Relaxed surfaces of GeS3Sn (P21/m)

Miller indices refer to the conventional cell with roughly a = 6.8 Å, b = 3.6 Å, c = 10.0 Å, beta = 100.0°. A slab's termination, or an adsorbate's site, needn't be the most stable one. Unless it was free, the lattice is the bulk crystal's, which may come from another functional.

A (001) slab (4 Ge, 12 S and 4 Sn atoms), relaxed in r2SCAN+rVV10:
20
Lattice="3.5633 0 0 0 6.7683 0 0 0 31.4641" pbc="T T F"
S 0.891 0.77 7.139
S 0.891 4.374 7.14
Ge 0.891 2.572 8.4
Sn 2.672 5.958 8.481
S 2.672 2.571 9.823
S 0.891 5.919 11.663
Sn 0.891 2.515 13.013
Ge 2.672 5.917 13.085
S 2.672 4.111 14.34
S 2.672 0.945 14.355
S 0.891 2.657 17.124
S 0.891 5.823 17.11
Ge 0.891 0.851 18.379
Sn 2.672 4.253 18.451
S 2.672 0.85 19.801
S 0.891 4.197 21.641
Sn 0.891 0.811 22.983
Ge 2.672 4.196 23.064
S 2.672 2.394 24.324
S 2.672 5.998 24.325

A (001) slab (4 Ge, 12 S and 4 Sn atoms), relaxed in r2SCAN+rVV10:
20
Lattice="3.5633 0 0 0 6.7683 0 0 0 32.4109" pbc="T T F"
S 0.891 5.913 7.139
Sn 0.891 2.515 8.483
Ge 2.672 5.915 8.554
S 2.672 0.947 9.823
S 2.672 4.107 9.814
S 0.891 2.654 12.619
S 0.891 5.824 12.608
Ge 0.891 0.851 13.879
Sn 2.672 4.251 13.945
S 2.672 0.852 15.302
S 0.891 4.2 17.109
Sn 0.891 0.801 18.466
Ge 2.672 4.201 18.532
S 2.672 2.398 19.792
S 2.672 5.996 19.803
S 0.891 0.945 22.597
S 0.891 4.105 22.588
Sn 2.672 2.537 23.928
Ge 0.891 5.906 23.857
S 2.672 5.907 25.272
